Relaxed point defects in Hf7SiO16 (P1)

Each is one defect in a periodic cell, named by the atoms that it adds and removes. Nearby atoms may have rearranged, and its site needn't be the most stable one. Unless it was free, the lattice is the bulk crystal's, which may come from another functional.

One interstitial Al atom (AlHf28O64Si4, charge +1), loosely relaxed in r2SCAN:
97
Lattice="-6.8453 7.3323 0.0054 -0.9916 -0.922 -10.0242 -7.7716 -7.3639 0.0145" pbc="T T T"
Hf -8.328 -0.963 -9.969
O -8.921 -6.078 -9.183
O -5.004 -2.077 -9.175
O -2.948 -0.653 -9.242
O -6.255 2.99 -9.15
O -6.758 -4.355 -9.076
O -12.315 -1.988 -9.077
O -8.393 1.305 -9.077
O -10.152 -0.605 -9.037
O -12.267 0.711 -8.786
O -4.933 0.719 -8.827
O -8.361 4.537 -8.768
O -8.83 -2.798 -8.703
O -10.981 -4.463 -8.604
O -10.55 2.881 -8.564
O -14.553 -0.863 -8.371
O -7.17 -0.845 -8.319
Hf -7.275 -6.25 -7.942
Hf -3.366 -2.377 -7.899
Hf -10.714 -2.311 -7.814
Hf -2.876 0.992 -7.806
Hf -6.729 1.164 -7.832
Hf -6.262 4.616 -7.762
Hf -6.716 -2.704 -7.695
Hf -10.181 0.999 -7.706
O -6.877 2.868 -6.751
O -3.384 -0.713 -6.715
O -9.005 -6.506 -6.633
O -7.248 -4.523 -6.561
O -12.394 -3.017 -6.607
O -5.029 -2.878 -6.591
O -10.784 -0.652 -6.599
O -8.559 0.892 -6.526
O -10.207 -3.463 -6.153
O -13.372 0.32 -6.166
O -7.822 -2.094 -6.051
O -6.084 0.182 -6.13
O -9.566 3.953 -6.126
O -7.217 5.256 -6.061
O -3.881 1.765 -6.041
O -11.255 2.007 -5.889
Al -6.194 -5.344 -5.357
Si -11.693 -4.04 -5.335
Si -4.152 -3.648 -5.193
Hf -8.271 -7.713 -5.144
Hf -8.615 -3.788 -5.059
Hf -7.815 -0.328 -5.09
Hf -4.428 -0.117 -5.074
Hf -7.88 3.431 -5.106
Hf -11.682 -0.092 -4.786
O -5.754 -3.9 -4.327
O -4.175 -2.056 -4.276
O -5.34 3.354 -4.349
O -8.109 -5.576 -4.166
O -2.208 -0.303 -4.052
O -10.445 -4.302 -3.963
O -11.556 -1.955 -3.983
O -7.638 1.685 -4.008
O -9.504 -0.284 -3.935
O -9.852 3.166 -3.867
O -13.646 -0.566 -3.674
O -6.28 -0.56 -3.688
O -7.679 4.757 -3.57
O -8.235 -2.566 -3.526
O -4.267 1.01 -3.423
O -11.403 0.993 -3.095
Hf -5.579 4.883 -2.925
Hf -6.13 -2.45 -2.84
Hf -2.274 1.346 -2.807
Hf -6.493 -5.942 -2.699
Hf -2.689 -2.067 -2.724
Hf -9.499 1.414 -2.705
Hf -10.064 -1.979 -2.577
Hf -6.051 1.403 -2.588
O -8.341 -6.369 -1.724
O -6.656 -4.138 -1.705
O -4.47 -2.626 -1.747
O -6.118 3.187 -1.716
O -11.797 -2.594 -1.606
O -7.822 1.023 -1.577
O -2.907 -0.467 -1.51
O -10.12 -0.461 -1.293
O -9.457 -3.355 -1.175
O -7.12 -1.664 -1.161
O -8.977 4.044 -1.151
O -6.624 5.656 -1.203
O -3.223 1.833 -1.061
O -10.446 1.871 -0.922
O -12.668 0.497 -0.782
O -5.353 0.481 -0.805
Hf -7.758 -3.359 -0.157
Si -3.712 0.335 -0.159
Hf -7.232 3.961 -0.179
Hf -3.982 -3.712 -0.097
Si -11.078 0.382 -0.105
Hf -3.506 3.561 -0.12
Hf -6.875 7.295 -0.084

One interstitial Al atom (AlHf28O64Si4, charge +2, atomic moments summing to 0.7 μB), loosely relaxed in r2SCAN:
97
Lattice="-6.8453 7.3323 0.0054 -0.9916 -0.922 -10.0242 -7.7716 -7.3639 0.0145" pbc="T T T"
Hf -8.335 -0.963 -9.974
O -8.909 -6.093 -9.183
O -5.018 -2.069 -9.156
O -2.95 -0.65 -9.224
O -6.269 2.982 -9.151
O -6.764 -4.355 -9.093
O -12.312 -2.022 -9.096
O -10.209 -0.61 -9.093
O -8.417 1.301 -9.084
O -12.263 0.709 -8.774
O -4.938 0.715 -8.802
O -8.365 4.551 -8.768
O -8.833 -2.787 -8.709
O -10.953 -4.469 -8.608
O -10.557 2.886 -8.561
O -14.534 -0.865 -8.359
O -7.191 -0.84 -8.318
Hf -7.271 -6.249 -7.947
Hf -3.369 -2.374 -7.889
Hf -10.715 -2.339 -7.823
Hf -2.873 0.985 -7.786
Hf -6.744 1.164 -7.831
Hf -6.264 4.605 -7.757
Hf -6.707 -2.696 -7.709
Hf -10.184 1.006 -7.728
O -3.373 -0.716 -6.698
O -6.886 2.869 -6.744
O -8.987 -6.505 -6.618
O -7.249 -4.504 -6.61
O -12.39 -3.023 -6.616
O -5.024 -2.882 -6.583
O -10.759 -0.672 -6.616
O -8.571 0.892 -6.533
O -10.204 -3.469 -6.15
O -7.819 -2.102 -6.055
O -6.092 0.18 -6.13
O -13.344 0.352 -6.114
O -9.573 3.94 -6.126
O -7.212 5.264 -6.062
O -3.881 1.763 -6.037
O -11.287 1.987 -5.874
Al -6.235 -5.305 -5.376
Si -11.684 -4.042 -5.338
Si -4.153 -3.666 -5.191
Hf -8.266 -7.716 -5.119
Hf -8.597 -3.79 -5.073
Hf -7.819 -0.327 -5.104
Hf -4.435 -0.117 -5.07
Hf -7.879 3.442 -5.1
Hf -11.64 -0.155 -4.827
O -5.726 -3.929 -4.316
O -4.183 -2.043 -4.258
O -5.32 3.355 -4.339
O -7.865 -5.548 -4.247
O -10.393 -4.357 -3.966
O -11.527 -1.993 -4.013
O -9.522 -0.284 -3.958
O -2.189 -0.261 -4.023
O -7.653 1.69 -4.006
O -9.849 3.168 -3.868
O -13.585 -0.551 -3.688
O -6.297 -0.557 -3.686
O -7.675 4.802 -3.585
O -8.229 -2.573 -3.535
O -4.286 1.008 -3.408
O -11.434 1.032 -3.178
Hf -5.579 4.879 -2.92
Hf -6.13 -2.442 -2.847
Hf -2.699 -2.052 -2.722
Hf -2.33 1.345 -2.743
Hf -9.509 1.405 -2.715
Hf -6.485 -5.956 -2.587
Hf -10.048 -1.999 -2.58
Hf -6.074 1.403 -2.588
O -8.341 -6.375 -1.732
O -6.649 -4.145 -1.702
O -4.48 -2.611 -1.741
O -6.146 3.194 -1.727
O -11.789 -2.614 -1.625
O -7.844 1.02 -1.582
O -2.93 -0.453 -1.49
O -10.154 -0.446 -1.347
O -9.458 -3.366 -1.177
O -7.133 -1.671 -1.168
O -8.983 4.064 -1.152
O -6.62 5.666 -1.199
O -3.263 1.841 -1.028
O -10.471 1.878 -0.945
O -12.66 0.504 -0.769
O -5.378 0.482 -0.793
Hf -7.241 3.968 -0.18
Hf -3.984 -3.706 -0.106
Hf -7.764 -3.358 -0.143
Hf -0.048 -0.045 -0.054
Si -3.743 0.339 -0.132
Si -11.035 0.378 -0.083
Hf -3.509 3.582 -0.1

One interstitial B atom (BHf28O64Si4, charge +3), loosely relaxed in r2SCAN:
97
Lattice="-6.8453 7.3323 0.0054 -0.9916 -0.922 -10.0242 -7.7716 -7.3639 0.0145" pbc="T T T"
Hf -8.444 -0.833 -9.881
O -5.277 -2.513 -9.307
O -12.321 -2.133 -9.199
O -3.063 -0.637 -9.235
O -8.383 1.221 -9.178
O -6.319 3.042 -9.152
O -8.951 -6.066 -9.091
O -6.799 -4.51 -9.07
O -10.297 -0.66 -9.147
O -4.915 0.856 -8.91
O -12.271 0.684 -8.827
O -8.476 4.581 -8.755
O -8.863 -2.782 -8.715
O -10.485 2.799 -8.616
O -10.975 -4.444 -8.538
O -14.539 -0.885 -8.392
O -7.135 -0.856 -8.35
Hf -3.494 -2.422 -7.882
Hf -7.253 -6.249 -7.813
Hf -10.738 -2.421 -7.823
Hf -6.73 1.165 -7.842
Hf -6.84 -2.819 -7.696
Hf -10.226 0.954 -7.689
Hf -2.899 1.053 -7.679
Hf -6.316 4.61 -7.718
O -6.983 2.866 -6.752
O -7.475 -4.519 -6.691
O -3.516 -0.727 -6.745
O -9.02 -6.59 -6.577
O -5.11 -3.066 -6.641
O -12.417 -3.04 -6.592
O -10.748 -0.754 -6.648
O -8.543 0.815 -6.624
O -9.71 3.897 -6.179
O -10.14 -3.428 -6.085
O -13.378 0.145 -6.127
O -6.062 0.259 -6.121
O -7.324 5.244 -6.062
O -7.741 -2.1 -6.001
O -11.171 1.755 -5.99
O -3.801 1.838 -5.926
Si -4.319 -4.011 -5.319
Si -11.642 -3.883 -5.221
Hf -8.243 -7.722 -5.093
Hf -8.456 -3.86 -5.069
Hf -7.808 -0.32 -5.135
Hf -8.033 3.483 -5.148
Hf -11.756 -0.145 -4.988
Hf -4.41 -0.075 -5.011
O -5.752 -3.981 -4.305
O -11.627 -2.071 -4.228
O -5.363 3.287 -4.242
O -4.231 -1.921 -4.072
O -2.235 -0.251 -4.081
O -7.732 1.722 -4.077
O -8.133 -5.626 -4.032
O -9.551 -0.333 -4.021
O -9.949 3.085 -3.96
O -10.357 -4.168 -3.846
O -6.295 -0.475 -3.692
O -13.596 -0.499 -3.638
O -7.724 4.816 -3.594
O -8.105 -2.543 -3.475
O -11.557 1.052 -3.378
O -4.242 1.07 -3.343
Hf -6.043 -2.441 -3.028
Hf -2.181 1.422 -2.866
Hf -5.633 4.909 -2.915
Hf -9.566 1.332 -2.777
Hf -6.111 1.582 -2.826
Hf -10.062 -2.04 -2.733
Hf -2.663 -1.924 -2.721
Hf -6.512 -5.84 -2.619
O -6.497 -4.023 -1.687
O -11.792 -2.563 -1.722
O -7.749 0.937 -1.671
O -6.188 3.204 -1.685
O -8.284 -6.16 -1.594
O -4.487 -2.22 -1.558
O -10.2 -0.419 -1.49
O -2.647 -0.287 -1.516
O -9.061 4.08 -1.186
O -6.679 5.675 -1.192
O -9.367 -3.043 -1.077
O -3.112 2.108 -1.125
O -10.505 1.862 -1.033
O -6.521 -1.556 -0.784
O -4.95 0.188 -0.752
O -12.69 0.51 -0.832
B -5.053 -1.245 -0.591
Si -11.068 0.344 -0.16
Si -3.392 0.714 -0.248
Hf -7.331 3.991 -0.153
Hf -11.282 -3.55 -0.054
Hf -7.688 -3.414 -0.091
Hf -0.049 -0.015 -0.051
Hf -10.84 3.545 -0.031

One interstitial B atom (BHf28O64Si4, charge +1), loosely relaxed in r2SCAN:
97
Lattice="-6.8453 7.3323 0.0054 -0.9916 -0.922 -10.0242 -7.7716 -7.3639 0.0145" pbc="T T T"
Hf -15.537 -0.944 -9.993
Si -4.524 -0.474 -9.996
O -6.691 -4.329 -9.195
O -4.922 -2.011 -9.155
O -10.241 -0.648 -9.193
O -2.906 -0.591 -9.204
O -8.373 1.264 -9.172
O -8.833 -6.044 -9.092
O -12.265 -2.088 -9.145
O -6.248 3 -9.136
O -4.927 0.743 -8.788
O -12.195 0.757 -8.785
O -8.826 -2.765 -8.744
O -8.326 4.625 -8.712
O -10.954 -4.471 -8.551
O -10.37 2.879 -8.635
O -7.133 -0.835 -8.488
O -14.419 -0.856 -8.328
Hf -7.177 -6.202 -7.812
Hf -6.721 -2.726 -7.805
Hf -10.671 -2.412 -7.813
Hf -3.361 -2.375 -7.841
Hf -6.749 1.153 -7.83
Hf -10.179 0.998 -7.726
Hf -2.839 1.043 -7.664
Hf -6.234 4.602 -7.719
O -7.396 -4.472 -6.785
O -5.072 -3.077 -6.726
O -10.743 -0.729 -6.673
O -3.448 -0.7 -6.68
O -6.943 2.87 -6.739
O -8.981 -6.552 -6.553
O -12.357 -3.065 -6.563
O -8.519 0.774 -6.641
O -6.049 0.183 -6.153
O -10.084 -3.463 -6.061
O -7.721 -2.096 -6.136
O -13.387 0.197 -6.078
O -9.668 3.89 -6.144
O -7.268 5.269 -6.083
O -11.131 1.825 -5.951
O -3.796 1.802 -5.85
Si -4.386 -3.86 -5.283
Si -11.597 -3.924 -5.192
Hf -8.002 3.517 -5.154
Hf -8.331 -3.878 -5.117
Hf -7.829 -0.399 -5.147
Hf -8.273 -7.732 -5.049
Hf -11.732 -0.092 -5.006
Hf -4.43 -0.143 -4.977
O -4.341 -2.184 -4.462
O -5.901 -4.018 -4.312
O -11.616 -2.045 -4.208
O -5.334 3.261 -4.194
O -9.59 -0.291 -4.061
O -7.771 1.745 -4.117
O -8.176 -5.644 -4.019
O -2.318 -0.247 -4.037
O -9.918 3.161 -3.863
O -10.383 -4.2 -3.8
O -6.326 -0.401 -3.76
O -8.17 -2.444 -3.645
O -13.587 -0.491 -3.641
O -7.73 4.891 -3.635
O -11.563 1.083 -3.366
O -4.266 0.989 -3.131
Hf -6.053 -2.339 -2.911
Hf -5.644 4.94 -2.881
Hf -2.898 -2.136 -2.828
Hf -9.583 1.358 -2.812
Hf -2.162 1.431 -2.772
Hf -6.208 1.649 -2.81
Hf -10.06 -2.059 -2.749
Hf -6.528 -5.826 -2.645
B -4.341 -0.209 -2.162
O -6.745 -4.079 -1.767
O -4.482 -2.932 -1.81
O -11.792 -2.63 -1.715
O -7.819 1.052 -1.704
O -6.239 3.256 -1.689
O -8.301 -6.338 -1.624
O -10.194 -0.46 -1.5
O -2.982 -0.375 -1.507
O -9.43 -3.213 -1.152
O -7.036 -1.624 -1.168
O -8.979 4.179 -1.158
O -6.573 5.706 -1.135
O -5.143 0.36 -1.024
O -10.416 1.833 -0.998
O -3.079 1.916 -0.959
O -12.618 0.564 -0.795
Hf -7.708 -3.352 -0.159
Si -10.973 0.347 -0.136
Hf -10.752 3.56 -0.099
Hf -3.471 3.671 -0.108
Hf -7.314 4.031 -0.103
Hf -7.38 -0.007 -0.022

One interstitial B atom (BHf28O64Si4, charge -1), loosely relaxed in r2SCAN:
97
Lattice="-6.8453 7.3323 0.0054 -0.9916 -0.922 -10.0242 -7.7716 -7.3639 0.0145" pbc="T T T"
Hf -8.307 -0.926 -9.995
Hf -1.051 -0.938 -10.004
O -3.108 -0.636 -9.459
O -8.803 -6.089 -9.17
O -4.984 -2.131 -9.209
O -10.232 -0.606 -9.168
O -6.736 -4.325 -9.134
O -12.322 -1.968 -9.077
O -8.369 1.297 -9.14
O -6.221 3.03 -9.095
O -4.952 0.796 -8.869
O -8.305 4.559 -8.844
O -10.83 -4.48 -8.749
O -8.812 -2.722 -8.7
O -12.219 0.779 -8.735
O -10.429 2.898 -8.554
O -7.121 -0.819 -8.348
O -14.533 -0.819 -8.217
Hf -2.915 0.852 -7.918
Hf -7.156 -6.091 -7.843
Hf -10.693 -2.387 -7.829
Hf -3.234 -2.295 -7.836
Hf -6.744 1.184 -7.848
Hf -6.679 -2.704 -7.728
Hf -10.176 1.014 -7.729
Hf -6.291 4.613 -7.552
B -1.198 -0.751 -7.397
O -3.773 -0.655 -6.822
O -7.101 2.912 -6.77
O -8.984 -6.711 -6.693
O -7.44 -4.46 -6.741
O -12.289 -3.22 -6.68
O -10.779 -0.721 -6.654
O -5.039 -3.034 -6.624
O -8.558 0.781 -6.596
O -10.064 -3.453 -6.11
O -13.382 0.27 -6.104
O -6.138 0.359 -6.057
O -7.668 -2.073 -6.036
O -3.721 1.731 -5.979
O -9.61 4.014 -6.032
O -11.096 1.859 -5.921
O -6.575 5.022 -5.515
Si -11.552 -4.082 -5.296
Si -4.333 -3.848 -5.236
Hf -8.394 -3.868 -5.059
Hf -15.083 -0.478 -5.096
Hf -7.833 -0.348 -5.078
Hf -4.474 -0.092 -5.046
Hf -11.748 -0.019 -4.979
Hf -7.958 3.449 -5.027
O -5.872 -3.981 -4.294
O -5.19 3.231 -4.255
O -4.337 -2.028 -4.236
O -11.582 -1.91 -4.159
O -8.185 -5.673 -4.059
O -2.272 -0.347 -4.133
O -9.579 -0.23 -3.994
O -7.708 1.723 -4.001
O -10.353 -4.244 -3.908
O -9.95 3.144 -3.836
O -6.316 -0.494 -3.663
O -8.22 -2.457 -3.59
O -13.578 -0.469 -3.629
O -7.774 4.781 -3.476
O -4.257 1.017 -3.395
O -11.592 1.117 -3.309
Hf -5.609 4.902 -3.042
Hf -6.141 -2.442 -2.89
Hf -2.268 1.318 -2.852
Hf -2.812 -2.078 -2.776
Hf -10.108 -1.991 -2.716
Hf -9.59 1.391 -2.713
Hf -6.585 -5.891 -2.58
Hf -6.051 1.459 -2.637
O -6.784 -4.103 -1.72
O -4.528 -2.661 -1.725
O -11.823 -2.611 -1.734
O -6.133 3.224 -1.742
O -8.377 -6.386 -1.647
O -2.995 -0.459 -1.62
O -7.862 1.041 -1.618
O -10.252 -0.4 -1.447
O -9.48 -3.248 -1.227
O -6.583 5.702 -1.211
O -7.126 -1.651 -1.138
O -3.242 1.89 -1.123
O -8.993 4.115 -1.146
O -10.513 1.919 -0.948
O -5.363 0.509 -0.843
O -12.688 0.577 -0.726
Si -3.717 0.325 -0.231
Hf -3.523 3.606 -0.162
Hf -7.223 4.014 -0.22
Hf -3.925 -3.631 -0.053
Hf -7.847 -3.326 -0.103
Si -11.034 0.403 -0.085

One interstitial B atom (BHf28O64Si4, atomic moments summing to 0.7 μB), loosely relaxed in r2SCAN:
97
Lattice="-6.8453 7.3323 0.0054 -0.9916 -0.922 -10.0242 -7.7716 -7.3639 0.0145" pbc="T T T"
Hf -8.719 -8.243 -10.001
O -10.247 -0.683 -9.257
O -6.712 -4.301 -9.207
O -12.283 -2.153 -9.218
O -2.904 -0.616 -9.196
O -8.376 1.243 -9.207
O -6.286 2.995 -9.165
O -8.825 -6.084 -9.123
O -4.978 -2.012 -9.119
O -12.237 0.64 -8.99
O -4.917 0.767 -8.805
O -10.243 2.967 -8.831
O -8.808 -2.748 -8.704
O -8.304 4.648 -8.7
O -10.881 -4.474 -8.587
O -14.378 -0.846 -8.359
O -7.177 -0.838 -8.327
Hf -10.708 -2.377 -7.861
Hf -3.329 -2.369 -7.896
Hf -10.223 0.958 -7.877
Hf -6.758 1.174 -7.874
Hf -7.046 -6.165 -7.763
Hf -6.822 -2.738 -7.761
Hf -2.81 0.992 -7.753
Hf -6.26 4.627 -7.763
B -11.93 2.369 -6.884
O -7.676 -4.408 -6.835
O -6.967 2.881 -6.773
O -5.076 -3.442 -6.74
O -10.81 -0.677 -6.722
O -3.509 -0.729 -6.709
O -8.989 -6.627 -6.584
O -12.378 -3.043 -6.628
O -8.571 0.836 -6.633
O -10.147 -3.351 -6.065
O -6.062 0.296 -6.132
O -7.221 5.26 -6.067
O -7.616 -2.084 -5.977
O -13.358 0.197 -6.032
O -9.657 4.004 -6.038
O -3.783 1.843 -5.944
O -11.152 1.954 -5.755
Si -11.647 -3.902 -5.238
Hf -7.801 -0.277 -5.158
Hf -8.264 -7.723 -5.067
Hf -8.472 -3.87 -5.1
Hf -7.918 3.494 -5.124
Si -4.231 -3.736 -4.989
Hf -11.723 -0.169 -4.951
Hf -4.429 -0.016 -5.033
O -4.294 -2.05 -4.315
O -5.382 3.348 -4.295
O -5.792 -3.976 -4.188
O -11.616 -2.055 -4.191
O -8.172 -5.636 -4.051
O -9.57 -0.333 -4.081
O -7.723 1.713 -4.057
O -2.289 -0.268 -4.042
O -10.4 -4.213 -3.855
O -9.886 3.191 -3.776
O -6.279 -0.478 -3.698
O -13.586 -0.508 -3.629
O -7.717 4.894 -3.623
O -8.208 -2.565 -3.531
O -11.559 1.058 -3.384
O -4.273 1.087 -3.357
Hf -6.175 -2.401 -2.871
Hf -5.664 4.909 -2.879
Hf -9.551 1.321 -2.801
Hf -2.26 1.376 -2.769
Hf -6.543 -5.845 -2.657
Hf -10.078 -2.1 -2.722
Hf -2.757 -2.004 -2.734
Hf -6.094 1.488 -2.62
O -4.502 -2.588 -1.755
O -6.683 -4.116 -1.679
O -11.811 -2.679 -1.713
O -7.869 0.959 -1.677
O -6.292 3.241 -1.729
O -8.325 -6.321 -1.648
O -10.247 -0.453 -1.548
O -2.931 -0.413 -1.484
O -8.983 4.109 -1.262
O -9.45 -3.243 -1.138
O -7.094 -1.656 -1.139
O -10.492 1.9 -1.115
O -6.638 5.699 -1.141
O -3.18 1.908 -1.01
O -12.662 0.494 -0.89
O -5.353 0.567 -0.805
Hf -3.947 -3.718 -0.174
Si -11.048 0.337 -0.219
Hf -7.744 -3.382 -0.092
Si -3.71 0.408 -0.127
Hf -3.486 3.65 -0.086
Hf -7.348 4.032 -0.113
Hf -7.312 -0.012 0.01

One interstitial B atom (BHf28O64Si4, charge +2, atomic moments summing to 0.6 μB), loosely relaxed in r2SCAN:
97
Lattice="-6.8453 7.3323 0.0054 -0.9916 -0.922 -10.0242 -7.7716 -7.3639 0.0145" pbc="T T T"
Hf -15.524 -0.962 -9.99
Si -4.506 -0.466 -9.94
O -6.69 -4.309 -9.192
O -10.26 -0.647 -9.206
O -2.886 -0.593 -9.201
O -8.399 1.266 -9.175
O -8.828 -6.038 -9.086
O -12.278 -2.093 -9.148
O -4.92 -1.982 -9.125
O -6.253 2.99 -9.149
O -12.204 0.755 -8.798
O -4.904 0.752 -8.76
O -8.828 -2.758 -8.745
O -8.322 4.61 -8.715
O -10.941 -4.465 -8.57
O -10.403 2.898 -8.646
O -7.145 -0.83 -8.495
O -14.43 -0.852 -8.314
Hf -6.765 1.156 -7.857
Hf -7.163 -6.192 -7.819
Hf -6.713 -2.713 -7.793
Hf -10.678 -2.411 -7.821
Hf -3.347 -2.387 -7.839
Hf -10.196 1.007 -7.733
Hf -2.807 1.061 -7.692
Hf -6.229 4.604 -7.726
O -7.362 -4.464 -6.78
O -6.932 2.865 -6.752
O -5.059 -3.034 -6.68
O -10.739 -0.728 -6.681
O -3.408 -0.694 -6.688
O -12.358 -3.071 -6.567
O -8.527 0.785 -6.645
O -8.972 -6.503 -6.537
O -6.066 0.178 -6.176
O -10.094 -3.474 -6.073
O -7.731 -2.096 -6.129
O -13.378 0.201 -6.085
O -9.673 3.9 -6.124
O -7.26 5.263 -6.066
O -11.13 1.82 -5.96
O -3.797 1.799 -5.854
Si -4.377 -3.877 -5.276
Si -11.6 -3.917 -5.19
Hf -7.988 3.493 -5.176
Hf -8.261 -7.71 -5.069
Hf -8.351 -3.894 -5.138
Hf -7.838 -0.395 -5.148
Hf -4.44 -0.101 -5.07
Hf -11.732 -0.111 -5.01
O -4.32 -2.068 -4.356
O -5.867 -3.999 -4.316
O -11.616 -2.072 -4.221
O -5.344 3.237 -4.202
O -9.589 -0.313 -4.058
O -7.788 1.725 -4.131
O -8.153 -5.635 -4.008
O -2.273 -0.268 -3.992
O -9.935 3.173 -3.853
O -10.392 -4.229 -3.809
O -6.32 -0.425 -3.748
O -8.171 -2.489 -3.638
O -13.594 -0.509 -3.649
O -7.719 4.811 -3.613
O -11.571 1.073 -3.382
O -4.281 0.929 -3.138
Hf -6.091 -2.384 -2.932
Hf -2.806 -2.167 -2.851
Hf -5.632 4.925 -2.892
Hf -10.062 -2.069 -2.75
Hf -9.6 1.341 -2.813
Hf -2.14 1.427 -2.772
Hf -6.239 1.645 -2.828
Hf -6.523 -5.854 -2.631
B -4.356 -0.076 -2.055
O -4.477 -2.766 -1.782
O -6.695 -4.093 -1.746
O -11.787 -2.632 -1.714
O -7.836 1.059 -1.707
O -6.225 3.241 -1.691
O -8.302 -6.345 -1.611
O -10.195 -0.458 -1.502
O -3.03 -0.398 -1.51
O -9.426 -3.24 -1.168
O -7.066 -1.627 -1.188
O -8.976 4.145 -1.185
O -6.59 5.695 -1.155
O -5.168 0.403 -0.985
O -10.458 1.846 -1.022
O -3.085 1.892 -0.953
O -12.626 0.539 -0.795
Hf -7.71 -3.344 -0.152
Si -10.979 0.345 -0.136
Hf -10.771 3.577 -0.124
Hf -3.472 3.665 -0.112
Hf -7.302 4.021 -0.112
Hf -7.404 -0.013 -0.023

One interstitial C atom (CHf28O64Si4, charge +2), loosely relaxed in r2SCAN:
97
Lattice="-6.8453 7.3323 0.0054 -0.9916 -0.922 -10.0242 -7.7716 -7.3639 0.0145" pbc="T T T"
O -6.715 -4.336 -9.174
O -12.268 -2.095 -9.215
O -10.154 -0.701 -9.24
O -2.894 -0.622 -9.175
O -8.388 1.278 -9.193
O -8.821 -6.087 -9.115
O -4.995 -2.016 -9.094
O -6.265 3.01 -9.148
O -12.203 0.651 -8.924
O -4.926 0.753 -8.811
O -8.799 -2.79 -8.714
O -8.346 4.597 -8.723
O -10.898 -4.473 -8.604
O -10.463 2.859 -8.624
O -14.42 -0.846 -8.366
O -7.216 -0.811 -8.352
Hf -10.112 0.885 -7.974
Hf -10.706 -2.393 -7.864
Hf -3.33 -2.364 -7.913
Hf -6.739 1.187 -7.861
Hf -7.098 -6.175 -7.801
Hf -6.899 -2.709 -7.804
Hf -2.83 0.994 -7.76
Hf -6.27 4.635 -7.735
C -5.202 -4.824 -6.804
O -7.628 -4.444 -6.805
O -6.978 2.888 -6.765
O -5.184 -3.46 -6.665
O -10.78 -0.663 -6.742
O -3.508 -0.745 -6.709
O -8.992 -6.611 -6.603
O -12.384 -3.028 -6.619
O -8.602 0.843 -6.637
O -10.15 -3.374 -6.084
O -13.339 0.223 -6.079
O -6.072 0.28 -6.142
O -7.249 5.266 -6.051
O -7.637 -2.09 -6.004
O -3.795 1.834 -5.958
O -9.716 4.013 -6.016
O -11.272 2.036 -5.871
Si -11.644 -3.918 -5.242
Hf -7.802 -0.295 -5.153
Hf -8.258 -7.689 -5.087
Hf -8.482 -3.875 -5.099
Hf -7.945 3.496 -5.119
Hf -11.734 -0.241 -4.976
Hf -4.422 -0.01 -5.049
Si -4.196 -3.632 -4.884
O -4.258 -2.02 -4.273
O -5.377 3.302 -4.285
O -5.739 -3.953 -4.159
O -11.616 -2.099 -4.204
O -8.141 -5.631 -4.059
O -9.579 -0.358 -4.085
O -7.734 1.697 -4.083
O -2.243 -0.277 -4.016
O -10.388 -4.228 -3.87
O -9.87 3.174 -3.755
O -13.57 -0.523 -3.664
O -6.282 -0.476 -3.71
O -7.71 4.83 -3.577
O -8.19 -2.567 -3.542
O -11.553 1.057 -3.469
O -4.249 1.063 -3.361
Hf -6.161 -2.386 -2.858
Hf -5.646 4.904 -2.91
Hf -9.558 1.291 -2.797
Hf -2.246 1.382 -2.768
Hf -6.522 -5.843 -2.672
Hf -10.066 -2.101 -2.721
Hf -2.712 -1.975 -2.671
Hf -6.077 1.509 -2.688
O -8.305 -6.297 -1.652
O -6.638 -4.12 -1.674
O -11.799 -2.65 -1.718
O -4.481 -2.561 -1.747
O -7.851 1.006 -1.694
O -6.216 3.234 -1.721
O -10.233 -0.443 -1.539
O -2.901 -0.401 -1.449
O -9.445 -3.264 -1.16
O -7.098 -1.673 -1.151
O -6.615 5.708 -1.169
O -10.503 1.882 -1.099
O -8.987 4.155 -1.126
O -3.181 1.907 -1.013
O -12.667 0.511 -0.884
O -5.345 0.559 -0.828
Hf -3.973 -3.726 -0.174
Si -11.078 0.341 -0.217
Hf -7.252 4.03 -0.166
Hf -7.747 -3.405 -0.124
Hf -7.266 -0.009 -0.07
Si -3.724 0.421 -0.128
Hf -3.489 3.649 -0.11
Hf -7.75 -7.328 -0.002
